Relaxed structures from a DFT study of the reaction O-Mo(NtBu)2(NMe2)* + H2O → O-Mo(NtBu)2(OH)* + HNMe2 (co-reactant's ligand exchange; following O-H* + Mo(NtBu)2(NMe2)2 → O-Mo(NtBu)2(NMe2)* + HNMe2; the grafted Mo is bonded to one O of the surface) on α-cristobalite SiO2(101) with 4.9 single silanols per nm²

They can include metastable forms and reference structures, such as a clean host or a free molecule. Learned potentials proposed many of the starting structures, and made any amorphous part.

A slab (C10H41MoN3O65Si32), relaxed in r2SCAN+rVV10 with the first 40 atoms held:
152
Lattice="12.8567 0 0 -2.0524 12.6918 0 0 0 27.5" pbc="T T F"
H 7.08 2.814 6
H 3.353 5.987 6
H -0.375 9.16 6
H 8.755 12.333 6
H 1.73 0.184 6.474
H 10.859 3.357 6.474
H 7.132 6.53 6.474
H 3.405 9.703 6.474
O 5.86 1.102 7.332
O 2.133 4.275 7.332
O 11.262 7.448 7.332
O 7.535 10.621 7.332
Si 6.589 2.542 7.355
Si 2.862 5.715 7.355
Si -0.866 8.888 7.355
Si 8.264 12.061 7.355
Si 2.254 0.295 7.843
O 9.267 0.518 7.773
Si 11.383 3.467 7.843
O 5.539 3.691 7.773
Si 7.656 6.64 7.843
O 1.812 6.864 7.773
Si 3.929 9.813 7.843
O 10.941 10.037 7.773
O 0 2.816 7.898
O 9.129 5.989 7.898
O 5.402 9.162 7.898
O 1.675 12.335 7.898
Si 5.232 0.017 8.345
O 2.383 1.84 8.29
Si 1.505 3.19 8.345
O 11.512 5.013 8.29
Si 10.634 6.363 8.345
O 7.785 8.186 8.29
Si 6.907 9.536 8.345
O 4.058 11.358 8.29
O 7.806 2.577 8.414
O 4.078 5.75 8.414
O 0.351 8.923 8.414
O 9.481 12.096 8.414
Si 9.1 1.72 8.842
Si 5.38 4.892 8.843
O 10.409 2.668 8.865
O 6.679 5.85 8.864
Si 1.65 8.064 8.858
O 2.953 9.018 8.864
Si 10.777 11.24 8.852
O -0.772 12.189 8.866
O 5.258 0.621 9.847
O 1.566 3.802 9.838
O 10.687 7.006 9.822
O 6.919 10.186 9.825
O 8.832 1.148 10.322
O 5.211 4.273 10.324
O 1.459 7.493 10.361
O 10.551 10.693 10.357
O 0.147 2.075 11.206
O 9.284 5.278 11.2
O 5.491 8.493 11.204
Si 4.642 0.343 11.313
Si 0.917 3.498 11.28
Si 10.045 6.706 11.264
Si 6.277 9.909 11.278
O 1.798 11.622 11.273
O -0.12 4.687 11.626
O 9.006 7.883 11.629
O 3.63 1.549 11.692
O 5.267 11.092 11.695
Si 9.405 1.312 11.821
Si 5.735 4.502 11.835
O 10.87 0.641 11.877
Si 1.951 7.652 11.9
Si 11.056 10.837 11.885
O -0.325 10.215 12.042
O 7.204 3.883 12.081
O 3.436 7.05 12.095
O 9.589 2.867 12.232
O 5.847 6.071 12.169
Si 12.356 1.081 12.316
Si 8.754 4.243 12.335
Si 4.986 7.428 12.32
O 2.025 9.201 12.344
O 5.794 0.352 12.449
O 2.065 3.5 12.426
O 11.211 6.709 12.386
O 7.462 9.879 12.379
Si 1.211 10.597 12.389
O -1.702 12.384 12.378
O 8.402 0.563 12.827
Si 3.439 2.728 12.782
O 4.693 3.742 12.807
Si -0.343 5.822 12.759
O 0.934 6.811 12.844
Si 8.769 9.018 12.758
O 10.043 10.013 12.846
Si 5.096 12.233 12.841
O 12.378 1.857 13.739
O 8.963 4.938 13.799
O 5.208 8.048 13.801
O 1.347 11.314 13.82
H 9.866 4.896 14.144
H 6.124 8.16 14.088
H -0.455 4.152 14.226
O -0.691 5.088 14.173
O 8.438 8.301 14.185
O 3.234 2.131 14.291
H 8.714 7.381 14.274
O 5.042 11.661 14.34
H 0.038 1.375 14.433
H -0.778 12.448 14.388
H 3.946 1.624 14.701
H -1.046 8.84 14.674
H 4.365 11.062 14.703
H 1.963 1.034 14.853
O 1.25 0.41 15.1
H 3.542 7.693 15.461
H -0.004 7.798 15.662
C -0.917 8.395 15.663
H 10.578 10.76 15.705
Mo 1.62 11.158 15.742
H 5.572 9.288 15.848
H 11.093 7.732 15.855
H 6.036 0.27 16.141
N 3.105 10.271 16.094
N 0.26 10.353 16.445
C 3.245 7.871 16.493
N 3.977 0.201 16.623
H 2.159 7.795 16.571
C -0.858 9.486 16.74
C 10.719 10.33 16.697
H 5.353 1.784 16.764
C 5.332 0.689 16.857
C 5.226 9.394 16.873
H 9.854 9.703 16.922
C 3.703 9.257 16.951
H 3.694 7.099 17.123
H 5.537 10.376 17.235
H 2.032 0.436 17.382
H 3.003 1.917 17.352
H 10.769 11.142 17.423
C 3.03 0.835 17.531
H 5.704 8.628 17.488
H 5.672 0.44 17.872
H 0.213 8.229 18.148
C -0.675 8.862 18.124
H 11.314 8.247 18.371
C 3.247 9.513 18.393
H 2.161 9.453 18.465
H 3.336 0.676 18.574
H 3.563 10.505 18.72
H -0.572 9.639 18.884
H 3.687 8.77 19.062

A slab (C10H41MoN3O65Si32), relaxed in r2SCAN+rVV10 with the first 40 atoms held:
152
Lattice="12.8567 0 0 -2.0524 12.6918 0 0 0 27.5" pbc="T T F"
H 7.08 2.814 6
H 3.353 5.987 6
H -0.375 9.16 6
H 8.755 12.333 6
H 1.73 0.184 6.474
H 10.859 3.357 6.474
H 7.132 6.53 6.474
H 3.405 9.703 6.474
O 5.86 1.102 7.332
O 2.133 4.275 7.332
O 11.262 7.448 7.332
O 7.535 10.621 7.332
Si 6.589 2.542 7.355
Si 2.862 5.715 7.355
Si -0.866 8.888 7.355
Si 8.264 12.061 7.355
Si 2.254 0.294 7.843
O 9.266 0.518 7.774
Si 11.383 3.467 7.843
O 5.539 3.691 7.774
Si 7.656 6.64 7.843
O 1.812 6.864 7.774
Si 3.929 9.813 7.843
O 10.942 10.037 7.774
O 0 2.816 7.898
O 9.129 5.989 7.898
O 5.402 9.162 7.898
O 1.675 12.335 7.898
Si 5.232 0.017 8.345
O 2.383 1.84 8.29
Si 1.505 3.19 8.345
O 11.512 5.013 8.29
Si 10.634 6.363 8.345
O 7.785 8.186 8.29
Si 6.907 9.536 8.345
O 4.058 11.358 8.29
O 7.806 2.577 8.414
O 4.078 5.75 8.414
O 0.351 8.923 8.414
O 9.48 12.096 8.414
Si 9.101 1.718 8.847
O 10.41 2.668 8.867
Si 5.382 4.893 8.851
O 6.681 5.85 8.864
Si 1.651 8.066 8.852
O 2.954 9.02 8.864
Si 10.774 11.237 8.851
O -0.776 12.19 8.866
O 5.254 0.672 9.827
O 1.497 3.779 9.849
O 10.688 7.015 9.817
O 6.954 10.178 9.822
O 8.857 1.142 10.332
O 10.541 10.653 10.338
O 5.222 4.318 10.354
O 1.477 7.487 10.352
O 9.358 5.251 11.211
O 5.559 8.456 11.215
O 1.795 11.653 11.172
Si 4.642 0.369 11.29
Si 0.933 3.558 11.344
Si 10.06 6.708 11.263
Si 6.32 9.886 11.269
O 0.186 2.132 11.468
O 8.979 7.852 11.624
O 5.279 11.056 11.639
O 3.636 1.554 11.74
O -0.08 4.761 11.711
Si 9.437 1.281 11.835
O 10.898 0.607 11.897
Si 5.769 4.509 11.867
Si 1.991 7.696 11.874
O -0.289 10.163 11.95
Si 11.086 10.797 11.853
O 7.25 3.907 12.07
O 3.463 7.071 12.092
O 9.606 2.833 12.262
Si 8.803 4.228 12.346
O 5.856 6.068 12.277
O 2.111 9.26 12.259
Si 1.227 10.615 12.283
O -1.656 12.338 12.315
O 5.821 0.336 12.395
Si 12.375 1.004 12.429
O 2.169 3.639 12.387
O 11.221 6.775 12.383
Si 5.009 7.438 12.352
O 7.494 9.891 12.381
Si 8.791 9.002 12.75
O 8.414 0.518 12.826
Si 3.46 2.758 12.805
O 4.77 3.702 12.844
Si -0.318 5.936 12.804
O 10.09 9.963 12.827
Si 5.104 12.197 12.777
O 0.961 6.925 12.853
O 1.349 11.353 13.698
O 9.012 4.926 13.809
O 5.178 8.138 13.818
O 12.242 1.482 13.96
H 6.086 8.221 14.139
H 9.918 4.899 14.151
O 8.452 8.301 14.184
O 4.974 11.525 14.249
O 3.106 2.253 14.307
O -0.675 5.332 14.264
H 8.733 7.384 14.284
H 4.599 10.638 14.288
H -0.048 2.153 14.381
H -0.051 4.693 14.66
H 3.605 1.565 14.838
H 1.788 3.004 15.01
H 6.732 1.241 15.137
H 2.872 7.986 15.052
H 5.646 2.641 15.227
O 0.905 3.347 15.302
H -0.703 9.738 15.647
H 10.721 10.767 15.591
Mo 1.434 11.599 15.592
C 6.216 1.919 15.814
H 1.254 7.803 15.753
N 4.275 0.452 16.001
C 2.32 7.849 15.982
H 0.851 3.191 16.248
C -1.223 10.551 16.158
N -0.387 11.74 16.228
H 0.111 0.451 16.294
H 4.685 9.212 16.322
N 2.201 10.228 16.332
H 6.968 2.467 16.387
H 2.624 6.896 16.421
C 5.31 1.131 16.768
C 1 0.163 16.868
H 1.681 1.01 16.929
H 4.592 12.132 16.884
C 2.622 8.997 16.952
H 3.98 2.807 17.146
C 4.124 9.057 17.244
H -1.508 10.207 17.161
C 6.14 0.128 17.564
C 4.587 2.099 17.715
H 4.454 8.117 17.69
H 4.352 9.871 17.933
H -1.373 12.585 17.885
H 0.764 8.776 18.048
H 6.894 0.652 18.156
H 3.45 12.243 18.236
H 5.315 2.665 18.3
C 1.835 8.82 18.255
H 3.939 1.549 18.401
H 2.134 7.895 18.751
H 2.024 9.656 18.931

A slab (C8H34MoN2O65Si32), relaxed in r2SCAN+rVV10 with the first 40 atoms held:
142
Lattice="12.8567 0 0 -2.0524 12.6918 0 0 0 27.5" pbc="T T F"
H 7.08 2.814 6
H 3.353 5.987 6
H -0.375 9.16 6
H 8.755 12.333 6
H 1.73 0.184 6.474
H 10.859 3.357 6.474
H 7.132 6.53 6.474
H 3.405 9.703 6.474
O 5.86 1.102 7.332
O 2.133 4.275 7.332
O 11.262 7.448 7.332
O 7.535 10.621 7.332
Si 6.589 2.542 7.355
Si 2.862 5.715 7.355
Si -0.866 8.888 7.355
Si 8.264 12.061 7.355
Si 2.254 0.295 7.843
O 9.267 0.518 7.773
Si 11.383 3.467 7.843
O 5.539 3.691 7.773
Si 7.656 6.64 7.843
O 1.812 6.864 7.773
Si 3.929 9.813 7.843
O 10.941 10.037 7.773
O 0 2.816 7.898
O 9.129 5.989 7.898
O 5.402 9.162 7.898
O 1.675 12.335 7.898
Si 5.232 0.017 8.345
O 2.383 1.84 8.29
Si 1.505 3.19 8.345
O 11.512 5.013 8.29
Si 10.634 6.363 8.345
O 7.785 8.186 8.29
Si 6.907 9.536 8.345
O 4.058 11.358 8.29
O 7.806 2.577 8.414
O 4.078 5.75 8.414
O 0.351 8.923 8.414
O 9.481 12.096 8.414
Si 10.774 11.237 8.849
Si 9.108 1.72 8.853
O 10.407 2.679 8.863
Si 5.378 4.892 8.854
O 6.681 5.847 8.864
Si 1.651 8.066 8.854
O 2.954 9.02 8.864
O -0.775 12.187 8.866
O 5.236 0.648 9.836
O 1.524 3.837 9.818
O 10.664 7 9.825
O 6.942 10.176 9.821
O 10.521 10.659 10.334
O 8.946 1.148 10.356
O 5.191 4.326 10.358
O 1.464 7.503 10.359
O 0.112 2.129 11.234
O 9.211 5.321 11.229
O 5.49 8.495 11.22
O 1.754 11.663 11.239
Si 4.599 0.386 11.299
Si 0.867 3.564 11.259
Si 9.992 6.74 11.263
Si 6.27 9.917 11.257
O -0.172 4.753 11.605
O 8.966 7.937 11.602
O 5.245 11.114 11.587
O 3.593 1.591 11.688
Si 9.416 1.352 11.895
Si 5.667 4.528 11.894
Si 1.928 7.697 11.9
Si 11.045 10.829 11.854
O -0.344 10.178 11.979
O 7.14 3.92 12.14
O 3.408 7.102 12.144
O 10.891 0.756 12.164
O 9.518 2.917 12.283
O 5.781 6.093 12.283
O 2.028 9.254 12.318
Si 1.167 10.623 12.338
O -1.663 12.386 12.258
O 5.772 0.372 12.411
Si 12.451 1.095 12.38
O 2.034 3.605 12.37
Si 8.687 4.294 12.376
O 11.149 6.752 12.395
Si 4.956 7.476 12.368
O 7.429 9.933 12.384
Si -0.387 5.885 12.745
Si 8.74 9.061 12.747
O 8.357 0.564 12.824
Si 3.344 2.752 12.795
O 4.625 3.745 12.85
O 0.886 6.879 12.831
O 10.021 10.045 12.834
Si 5.06 12.224 12.758
O -0.13 1.776 13.838
O 8.908 4.997 13.835
O 5.171 8.193 13.821
O 1.25 11.347 13.769
H 0.803 1.809 14.103
H 6.085 8.216 14.142
O 2.934 2.158 14.242
H 9.814 4.959 14.171
O -0.726 5.17 14.171
O 8.38 8.334 14.161
H 4.793 10.534 14.181
O 4.92 11.49 14.197
H -0.359 4.291 14.316
H 8.706 7.435 14.287
H 3.529 1.574 14.784
H 6.8 1.303 14.995
H 5.654 2.655 15.051
H 2.88 8.129 15.091
Mo 1.406 11.667 15.639
C 6.26 1.978 15.655
H 1.295 7.878 15.85
N 4.359 0.475 15.916
C 2.367 7.961 16.038
H 6.993 2.576 16.201
H 4.68 9.451 16.302
N 2.138 10.318 16.419
O -0.312 11.875 16.434
H 2.723 7.018 16.458
H 1.437 0.078 16.616
C 5.397 1.189 16.646
H 4.701 12.207 16.756
H 4.046 2.848 17.028
C 2.659 9.109 17.012
C 4.166 9.24 17.24
C 6.265 0.214 17.435
C 4.677 2.159 17.592
H 4.556 8.302 17.64
H 4.386 10.039 17.946
H 7.031 0.761 17.989
H 3.604 12.342 18.145
H 5.409 2.741 18.156
H 0.856 8.816 18.179
H 4.051 1.609 18.298
C 1.932 8.888 18.341
H 2.281 7.964 18.804
H 2.126 9.716 19.024

A slab (C8H34MoN2O65Si32), relaxed in r2SCAN+rVV10 with the first 40 atoms held:
142
Lattice="12.8567 0 0 -2.0524 12.6918 0 0 0 27.5" pbc="T T F"
H 7.08 2.814 6
H 3.353 5.987 6
H -0.375 9.16 6
H 8.755 12.333 6
H 1.73 0.184 6.474
H 10.859 3.357 6.474
H 7.132 6.53 6.474
H 3.405 9.703 6.474
O 5.86 1.102 7.332
O 2.133 4.275 7.332
O 11.262 7.448 7.332
O 7.535 10.621 7.332
Si 6.589 2.542 7.355
Si 2.862 5.715 7.355
Si -0.866 8.888 7.355
Si 8.264 12.061 7.355
Si 2.254 0.295 7.843
O 9.267 0.518 7.773
Si 11.383 3.467 7.843
O 5.539 3.691 7.773
Si 7.656 6.64 7.843
O 1.812 6.864 7.773
Si 3.929 9.813 7.843
O 10.941 10.037 7.773
O 0 2.816 7.898
O 9.129 5.989 7.898
O 5.402 9.162 7.898
O 1.675 12.335 7.898
Si 5.232 0.017 8.345
O 2.383 1.84 8.29
Si 1.505 3.19 8.345
O 11.512 5.013 8.29
Si 10.634 6.363 8.345
O 7.785 8.186 8.29
Si 6.907 9.536 8.345
O 4.058 11.358 8.29
O 7.806 2.577 8.414
O 4.078 5.75 8.414
O 0.351 8.923 8.414
O 9.481 12.096 8.414
Si 10.775 11.238 8.849
Si 9.107 1.72 8.853
O 10.408 2.677 8.863
Si 5.378 4.892 8.854
O 6.681 5.847 8.864
Si 1.651 8.066 8.853
O 2.954 9.019 8.864
O -0.774 12.187 8.866
O 5.238 0.649 9.836
O 1.523 3.829 9.822
O 10.669 7 9.825
O 6.948 10.173 9.822
O 10.525 10.665 10.338
O 8.929 1.151 10.354
O 5.193 4.329 10.358
O 1.462 7.5 10.357
O 0.121 2.12 11.249
O 9.23 5.305 11.223
O 5.496 8.486 11.216
O 1.757 11.661 11.231
Si 4.602 0.385 11.299
Si 0.876 3.554 11.269
Si 10.002 6.729 11.262
Si 6.277 9.907 11.257
O -0.164 4.744 11.613
O 8.968 7.919 11.603
O 5.251 11.104 11.586
O 3.599 1.587 11.695
Si 9.413 1.341 11.889
Si 5.674 4.526 11.893
Si 1.931 7.693 11.895
Si 11.048 10.828 11.859
O -0.339 10.179 11.985
O 10.888 0.736 12.125
O 7.149 3.92 12.131
O 3.41 7.096 12.136
O 9.521 2.903 12.292
O 5.787 6.091 12.289
O 2.033 9.251 12.312
Si 1.175 10.622 12.332
O -1.665 12.38 12.283
O 5.777 0.361 12.41
Si 12.44 1.086 12.386
O 2.047 3.603 12.374
Si 8.696 4.285 12.373
O 11.157 6.746 12.395
Si 4.958 7.471 12.365
O 7.434 9.916 12.387
Si -0.379 5.878 12.749
Si 8.747 9.045 12.747
O 8.362 0.549 12.825
Si 3.355 2.749 12.806
O 0.891 6.877 12.832
O 10.026 10.032 12.835
Si 5.062 12.212 12.757
O 4.638 3.741 12.85
O -0.199 1.771 13.848
O 8.915 5 13.827
O 5.163 8.195 13.818
O 1.272 11.344 13.763
H 6.073 8.21 14.147
H 0.683 1.685 14.237
H 9.819 4.953 14.17
O -0.718 5.172 14.179
O 8.405 8.314 14.164
H 4.819 10.507 14.161
O 4.918 11.466 14.192
O 2.964 2.164 14.255
H -0.347 4.295 14.331
H 8.689 7.397 14.256
H 3.567 1.598 14.803
H 6.879 1.27 15.013
H 5.736 2.625 15.046
H 2.79 8.207 15.044
Mo 1.384 11.718 15.624
C 6.333 1.951 15.663
H 1.196 7.906 15.762
N 4.414 0.473 15.91
C 2.262 7.995 15.974
H 7.061 2.55 16.214
H 4.549 9.505 16.335
O -0.334 12.151 16.326
H 2.622 7.038 16.361
N 1.998 10.334 16.446
C 5.455 1.171 16.647
H -0.867 11.434 16.683
H 4.736 12.171 16.76
H 4.128 2.849 17.027
C 2.524 9.106 16.998
C 4.025 9.244 17.255
C 6.305 0.182 17.438
C 4.743 2.148 17.593
H 4.42 8.294 17.618
H 7.074 0.716 18.001
H 4.225 10.013 18
H 0.711 8.718 18.124
H 3.63 12.317 18.142
H 5.481 2.714 18.166
H 4.099 1.604 18.287
C 1.781 8.822 18.306
H 2.149 7.893 18.745
H 1.938 9.632 19.02

A slab (C8H34MoN2O65Si32), relaxed in r2SCAN+rVV10 with the first 40 atoms held:
142
Lattice="12.8567 0 0 -2.0524 12.6918 0 0 0 27.5" pbc="T T F"
H 7.08 2.814 6
H 3.353 5.987 6
H -0.375 9.16 6
H 8.755 12.333 6
H 1.73 0.184 6.474
H 10.859 3.357 6.474
H 7.132 6.53 6.474
H 3.405 9.703 6.474
O 5.86 1.102 7.332
O 2.133 4.275 7.332
O 11.262 7.448 7.332
O 7.535 10.621 7.332
Si 6.589 2.542 7.355
Si 2.862 5.715 7.355
Si -0.866 8.888 7.355
Si 8.264 12.061 7.355
Si 2.254 0.294 7.843
O 9.266 0.518 7.774
Si 11.383 3.467 7.843
O 5.539 3.691 7.774
Si 7.656 6.64 7.843
O 1.812 6.864 7.774
Si 3.929 9.813 7.843
O 10.942 10.037 7.774
O 0 2.816 7.898
O 9.129 5.989 7.898
O 5.402 9.162 7.898
O 1.675 12.335 7.898
Si 5.232 0.017 8.345
O 2.383 1.84 8.29
Si 1.505 3.19 8.345
O 11.512 5.013 8.29
Si 10.634 6.363 8.345
O 7.785 8.186 8.29
Si 6.907 9.536 8.345
O 4.058 11.358 8.29
O 7.806 2.577 8.414
O 4.078 5.75 8.414
O 0.351 8.923 8.414
O 9.48 12.096 8.414
Si 9.103 1.719 8.849
Si 10.773 11.239 8.848
O 10.408 2.672 8.865
Si 5.379 4.892 8.853
O 6.681 5.848 8.864
Si 1.65 8.067 8.856
O 2.956 9.016 8.865
O -0.773 12.185 8.868
O 5.267 0.65 9.832
O 1.549 3.801 9.835
O 10.682 6.996 9.827
O 6.943 10.162 9.83
O 8.886 1.148 10.342
O 10.504 10.678 10.34
O 5.196 4.326 10.355
O 1.449 7.521 10.367
O 0.121 2.089 11.236
O 9.269 5.27 11.206
O 5.531 8.45 11.237
O 1.812 11.599 11.16
Si 4.628 0.338 11.282
Si 0.911 3.503 11.283
Si 10.033 6.696 11.267
Si 6.298 9.878 11.275
O -0.115 4.704 11.626
O 8.995 7.876 11.63
O 5.268 11.062 11.635
O 3.599 1.518 11.678
Si 9.41 1.315 11.863
Si 5.69 4.499 11.888
Si 1.927 7.689 11.906
O -0.337 10.178 11.935
Si 11.044 10.821 11.854
O 10.879 0.673 12.017
O 7.176 3.908 12.1
O 3.411 7.093 12.109
O 9.548 2.871 12.284
O 5.774 6.055 12.319
Si 1.175 10.625 12.291
O -1.679 12.361 12.332
O 5.787 0.324 12.409
Si 12.407 1.068 12.365
O 2.071 3.508 12.406
Si 8.724 4.256 12.354
O 11.189 6.696 12.4
Si 4.957 7.445 12.378
O 2.007 9.238 12.371
O 7.468 9.882 12.393
O 8.374 0.539 12.827
Si 3.4 2.673 12.802
O 4.676 3.671 12.83
Si -0.347 5.83 12.762
O 0.908 6.849 12.845
Si 8.776 9.01 12.764
O 10.054 10.002 12.844
Si 5.08 12.195 12.782
O 1.257 11.469 13.658
O 12.561 1.802 13.802
O 8.938 4.973 13.809
O 5.12 8.163 13.835
H 9.837 4.914 14.161
O -0.667 5.099 14.184
H 6.019 8.206 14.185
O 8.457 8.296 14.194
H 4.706 10.573 14.25
O 4.964 11.502 14.242
O 3.103 2.052 14.265
H -0.363 4.186 14.269
H 8.71 7.368 14.272
H 0.226 1.323 14.481
H -0.837 8.302 14.715
H 3.778 1.623 14.81
H 1.683 8.286 15.094
Mo 0.543 11.824 15.391
O 0.922 0.112 15.546
H -1.89 12.241 15.732
C -0.986 8.235 15.794
H 6.376 0.744 16.007
H 10.926 8.722 16.04
H -1.046 7.18 16.07
N 0.241 10.271 16.068
C 1.501 8.216 16.167
N 1.787 12.684 16.279
H 1.451 7.159 16.436
C 0.182 8.904 16.53
H 5.425 2.075 16.707
H 2.338 8.676 16.694
H 3.905 11.069 16.718
C 5.876 1.101 16.908
C 4.808 0.095 17.351
C 3.394 11.423 17.614
H 6.623 1.226 17.694
H 2.63 10.698 17.897
C -0.049 8.886 18.042
H -0.978 9.399 18.295
H 3.596 1.553 18.404
H -0.115 7.855 18.392
H 4.121 11.496 18.425
C 4.082 0.597 18.603
H 0.773 9.377 18.564
H 1.268 12.571 18.912
H 4.792 0.729 19.422

A slab (C8H34MoN2O65Si32), relaxed in r2SCAN+rVV10 with the first 40 atoms held:
142
Lattice="12.8567 0 0 -2.0524 12.6918 0 0 0 27.5" pbc="T T F"
H 7.08 2.814 6
H 3.353 5.987 6
H -0.375 9.16 6
H 8.755 12.333 6
H 1.73 0.184 6.474
H 10.859 3.357 6.474
H 7.132 6.53 6.474
H 3.405 9.703 6.474
O 5.86 1.102 7.332
O 2.133 4.275 7.332
O 11.262 7.448 7.332
O 7.535 10.621 7.332
Si 6.589 2.542 7.355
Si 2.862 5.715 7.355
Si -0.866 8.888 7.355
Si 8.264 12.061 7.355
Si 2.254 0.295 7.843
O 9.267 0.518 7.773
Si 11.383 3.467 7.843
O 5.539 3.691 7.773
Si 7.656 6.64 7.843
O 1.812 6.864 7.773
Si 3.929 9.813 7.843
O 10.941 10.037 7.773
O 0 2.816 7.898
O 9.129 5.989 7.898
O 5.402 9.162 7.898
O 1.675 12.335 7.898
Si 5.232 0.017 8.345
O 2.383 1.84 8.29
Si 1.505 3.19 8.345
O 11.512 5.013 8.29
Si 10.634 6.363 8.345
O 7.785 8.186 8.29
Si 6.907 9.536 8.345
O 4.058 11.358 8.29
O 7.806 2.577 8.414
O 4.078 5.75 8.414
O 0.351 8.923 8.414
O 9.481 12.096 8.414
Si 9.103 1.72 8.849
Si 5.378 4.891 8.85
O 10.409 2.672 8.864
O 6.68 5.848 8.864
Si 1.648 8.066 8.858
O 2.956 9.014 8.864
Si 10.777 11.242 8.852
O -0.771 12.189 8.866
O 5.275 0.667 9.815
O 1.554 3.8 9.838
O 10.685 6.999 9.824
O 6.905 10.146 9.843
O 8.89 1.151 10.344
O 5.191 4.301 10.342
O 1.433 7.518 10.365
O 10.542 10.711 10.361
O 1.859 11.568 11.138
Si 4.632 0.327 11.25
O 0.138 2.075 11.229
O 9.25 5.279 11.192
Si 0.908 3.499 11.281
Si 10.024 6.701 11.258
O 5.518 8.471 11.322
Si 6.291 9.894 11.316
O 3.559 1.482 11.616
O -0.124 4.689 11.63
O 8.994 7.888 11.611
O 5.291 11.094 11.71
Si 9.42 1.328 11.862
Si 5.685 4.479 11.873
Si 1.923 7.67 11.904
Si 11.071 10.847 11.883
O 10.889 0.686 12.017
O -0.304 10.228 11.991
O 7.171 3.888 12.09
O 3.396 7.043 12.076
O 9.56 2.889 12.271
Si 8.715 4.262 12.341
O 5.762 6.032 12.292
Si 1.231 10.628 12.312
O 5.791 0.394 12.366
Si 12.408 1.085 12.379
O 2.069 3.494 12.415
O 11.179 6.691 12.39
Si 4.929 7.414 12.408
O 2.016 9.216 12.37
O 7.488 9.892 12.407
O -1.671 12.382 12.397
Si 3.401 2.63 12.734
O 8.399 0.558 12.843
O 4.665 3.631 12.803
Si -0.36 5.824 12.76
O 0.899 6.832 12.843
Si 8.793 9.011 12.761
O 10.072 10.004 12.84
Si 5.063 12.269 12.809
O 1.412 11.496 13.653
O 12.536 1.861 13.798
O 8.915 4.989 13.793
O 5.016 8.02 13.906
H 9.815 4.952 14.145
O 3.215 1.835 14.159
H -0.472 4.143 14.214
O -0.689 5.085 14.177
H 8.646 7.323 14.208
H 5.866 8.336 14.227
O 8.531 8.281 14.191
O 4.838 11.686 14.303
H -1.037 8.804 14.407
H 0.299 1.491 14.474
H 3.914 11.614 14.568
H 2.726 2.282 14.861
H 0.42 8.335 15.301
Mo 0.669 12.198 15.293
C -0.647 8.543 15.391
H 10.092 10.322 15.495
O 1.356 0.926 15.673
H -1.148 7.634 15.734
N -0.23 10.851 15.877
H 0.724 0.64 16.339
N 2.035 12.464 16.342
C -0.895 9.681 16.388
C 10.468 10.015 16.47
H 6.66 0.394 16.601
H 4.041 10.638 16.6
H 9.907 9.136 16.79
H 10.296 10.818 17.191
H 2.569 10.064 17.402
C 6.053 0.525 17.497
H 5.668 1.546 17.512
C 3.389 10.779 17.462
C 2.845 12.209 17.514
H 0.701 9.064 17.727
C -0.361 9.306 17.771
H -0.896 8.431 18.145
H 6.686 0.376 18.375
H 3.969 10.57 18.364
H -0.507 10.125 18.476
H 3.618 0.729 18.776
H 1.16 11.695 18.774
C 1.981 12.412 18.762
H 2.582 12.27 19.662
